Relaxed structures: Im-3m Li(110) on C2/m NbTe2(20-1)

17 cells of Li(110) on 4 of NbTe2(20-1), with [3-3-5] along [132]; the film is strained by +0.5% and −1.8% in the plane and +0.4% along its normal. The learned potential PET-MAD placed the film on the substrate, for up to three pairs of terminations. DFT then relaxed up to 6 Å on each side of the interface, with the rest of the substrate held and the rest of the film rigid, and the same atoms of each slab alone.

The interface (Li85Nb24Te48), relaxed in r2SCAN+rVV10:
157
Lattice="5.5174 9.7356 0 -9.1957 9.7356 0 0 0 35.84" pbc="T T F"
Te -7.357 8.593 6.742
Te -3.679 8.593 6.742
Te 0 8.593 6.742
Te 3.678 8.593 6.742
Te -1.844 5.496 6.78
Te 1.834 5.496 6.78
Te -3.683 15.231 6.78
Te -0.005 15.231 6.78
Te -0.004 2.143 7.267
Te -5.521 11.879 7.267
Te -1.843 11.879 7.267
Te 1.835 11.879 7.267
Nb -3.685 6.5 8.706
Nb -0.006 6.5 8.706
Nb 3.672 6.5 8.706
Nb -5.515 9.268 8.659
Nb -1.837 9.268 8.659
Nb 1.841 9.268 8.659
Nb -1.846 16.235 8.706
Nb -3.676 19.003 8.659
Nb -1.843 3.723 8.778
Nb 1.836 3.723 8.778
Nb -3.682 13.459 8.778
Nb -0.003 13.459 8.778
Te -7.361 10.85 10.133
Te -3.682 10.85 10.133
Te -0.004 10.85 10.133
Te 3.674 10.85 10.133
Te -5.521 7.465 10.624
Te -1.843 7.465 10.624
Te 1.836 7.465 10.624
Te -3.682 17.201 10.624
Te -3.681 4.408 10.682
Te -0.003 4.408 10.682
Te -5.52 14.144 10.682
Te -1.842 14.144 10.682
Te -0.054 1.962 13.425
Te -3.698 8.695 13.432
Te -5.55 11.726 13.352
Te 1.874 11.733 13.364
Te 3.641 8.694 13.466
Te -1.862 11.757 13.516
Te -0.033 8.789 13.642
Te -7.394 8.76 13.651
Te -1.871 5.331 13.938
Te -3.732 15.066 13.934
Te 1.798 5.428 13.966
Te -0.006 15.133 13.969
Nb -1.879 2.691 15.348
Nb -3.83 12.43 15.327
Nb -7.375 12.496 15.255
Nb 0.143 12.497 15.293
Nb -0.174 6.915 15.49
Nb -3.634 6.969 15.483
Nb 3.753 6.952 15.486
Nb -2.063 9.617 15.492
Nb 5.287 9.649 15.512
Nb -5.306 9.792 15.453
Nb 2.018 9.84 15.496
Nb -1.963 16.621 15.499
Te -0.02 4.31 16.788
Te -3.646 4.37 16.843
Te -1.871 13.986 16.754
Te -5.583 14.081 16.826
Te -7.336 10.686 17.228
Te -0.011 10.741 17.323
Te -5.536 7.617 17.393
Te 1.803 7.603 17.374
Te -3.686 10.792 17.532
Te -1.891 7.606 17.558
Te 3.673 10.796 17.587
Te -3.725 17.314 17.562
Li -0.004 13.377 18.591
Li 1.678 3.328 18.685
Li -3.811 13.347 18.72
Li -1.719 3.554 18.775
Li -1.777 15.609 18.788
Li 0.012 5.992 18.933
Li -3.716 6.008 19.034
Li 3.311 5.858 19.067
Li -8.898 9.996 19.29
Li -0.012 8.843 19.362
Li 3.079 8.797 19.546
Li -5.631 10.864 19.487
Li -1.744 11.388 19.53
Li -3.235 8.896 19.603
Li 1.657 11.373 19.555
Li -6.131 8.044 19.999
Li -3.652 17.002 20.201
Li -2.864 14.224 21.617
Li -0.392 2.146 21.728
Li -1.918 6.77 21.667
Li -6.12 13.065 21.704
Li 0.195 15.349 21.672
Li -2.874 3.914 21.772
Li 0.515 4.919 21.79
Li 1.352 7.756 21.853
Li -3.686 11.267 21.914
Li -0.367 12.437 21.92
Li -1.128 9.609 22.044
Li -7.057 10.18 21.998
Li -5.436 15.866 22.081
Li -4.415 8.452 22.19
Li 4.546 9.021 22.153
Li 2.042 10.599 22.164
Li -2.092 17.041 22.312
Li 1.398 2.716 24.442
Li -1.09 4.434 24.442
Li 2.155 5.579 24.442
Li -3.579 6.152 24.442
Li -0.333 7.297 24.442
Li -6.067 7.87 24.442
Li 2.913 8.443 24.442
Li -2.821 9.015 24.442
Li -8.555 9.588 24.442
Li 0.424 10.161 24.442
Li -5.31 10.733 24.442
Li 3.67 11.306 24.442
Li -2.064 11.879 24.442
Li 1.182 13.024 24.442
Li -4.552 13.597 24.442
Li -1.307 14.742 24.442
Li -3.795 16.46 24.442
Li -0.22 2.134 26.865
Li -2.708 3.852 26.865
Li 0.537 4.997 26.865
Li -5.197 5.57 26.865
Li -1.951 6.716 26.865
Li 1.294 7.861 26.865
Li -4.439 8.434 26.865
Li 4.54 9.006 26.865
Li -1.194 9.579 26.865
Li -6.928 10.152 26.865
Li 2.052 10.724 26.865
Li -3.682 11.297 26.865
Li -0.437 12.442 26.865
Li -6.17 13.015 26.865
Li -2.925 14.16 26.865
Li -5.413 15.878 26.865
Li -2.168 17.024 26.865
Li 1.399 2.717 29.235
Li -1.089 4.435 29.235
Li 2.157 5.581 29.235
Li -3.577 6.153 29.235
Li -0.332 7.299 29.235
Li -6.065 7.871 29.235
Li 2.914 8.444 29.235
Li -2.82 9.017 29.235
Li -8.554 9.589 29.235
Li 0.426 10.162 29.235
Li -5.308 10.735 29.235
Li 3.671 11.307 29.235
Li -2.063 11.88 29.235
Li 1.183 13.025 29.235
Li -4.551 13.598 29.235
Li -1.305 14.743 29.235
Li -3.794 16.462 29.235

The strained slab of Im-3m Li(110) alone (Li85), relaxed in r2SCAN+rVV10:
85
Lattice="5.5174 9.7356 0 -9.1957 9.7356 0 0 0 23.04" pbc="T T F"
Li 1.352 2.759 6.73
Li -1.136 4.477 6.73
Li 2.109 5.622 6.73
Li -3.625 6.195 6.73
Li -0.379 7.34 6.73
Li -6.113 7.913 6.73
Li 2.867 8.486 6.73
Li -2.867 9.058 6.73
Li -8.601 9.631 6.73
Li 0.378 10.204 6.73
Li -5.356 10.776 6.73
Li 3.624 11.349 6.73
Li -2.11 11.922 6.73
Li 1.135 13.067 6.73
Li -4.598 13.64 6.73
Li -1.353 14.785 6.73
Li -3.841 16.503 6.73
Li -0.268 2.179 9.098
Li -2.757 3.897 9.098
Li 0.489 5.042 9.098
Li -5.245 5.615 9.098
Li -1.999 6.76 9.098
Li 1.246 7.906 9.098
Li -4.488 8.478 9.098
Li 4.492 9.051 9.098
Li -1.242 9.624 9.098
Li -6.976 10.196 9.098
Li 2.004 10.769 9.098
Li -3.73 11.342 9.098
Li -0.485 12.487 9.098
Li -6.218 13.06 9.098
Li -2.973 14.205 9.098
Li -5.461 15.923 9.098
Li -2.216 17.069 9.098
Li 1.351 2.756 11.517
Li -1.137 4.474 11.517
Li 2.108 5.619 11.517
Li -3.626 6.192 11.517
Li -0.38 7.338 11.517
Li -6.114 7.91 11.517
Li 2.866 8.483 11.517
Li -2.868 9.056 11.517
Li -8.602 9.628 11.517
Li 0.377 10.201 11.517
Li -5.356 10.774 11.517
Li 3.623 11.346 11.517
Li -2.111 11.919 11.517
Li 1.135 13.064 11.517
Li -4.599 13.637 11.517
Li -1.354 14.782 11.517
Li -3.842 16.5 11.517
Li -0.267 2.174 13.941
Li -2.755 3.893 13.941
Li 0.49 5.038 13.941
Li -5.244 5.611 13.941
Li -1.998 6.756 13.941
Li 1.248 7.901 13.941
Li -4.486 8.474 13.941
Li 4.493 9.047 13.941
Li -1.241 9.619 13.941
Li -6.975 10.192 13.941
Li 2.005 10.765 13.941
Li -3.729 11.337 13.941
Li -0.483 12.483 13.941
Li -6.217 13.055 13.941
Li -2.972 14.201 13.941
Li -5.46 15.919 13.941
Li -2.214 17.064 13.941
Li 1.352 2.758 16.31
Li -1.136 4.476 16.31
Li 2.11 5.621 16.31
Li -3.624 6.194 16.31
Li -0.378 7.339 16.31
Li -6.112 7.912 16.31
Li 2.867 8.484 16.31
Li -2.867 9.057 16.31
Li -8.601 9.63 16.31
Li 0.379 10.202 16.31
Li -5.355 10.775 16.31
Li 3.624 11.348 16.31
Li -2.11 11.92 16.31
Li 1.136 13.066 16.31
Li -4.598 13.638 16.31
Li -1.352 14.784 16.31
Li -3.841 16.502 16.31
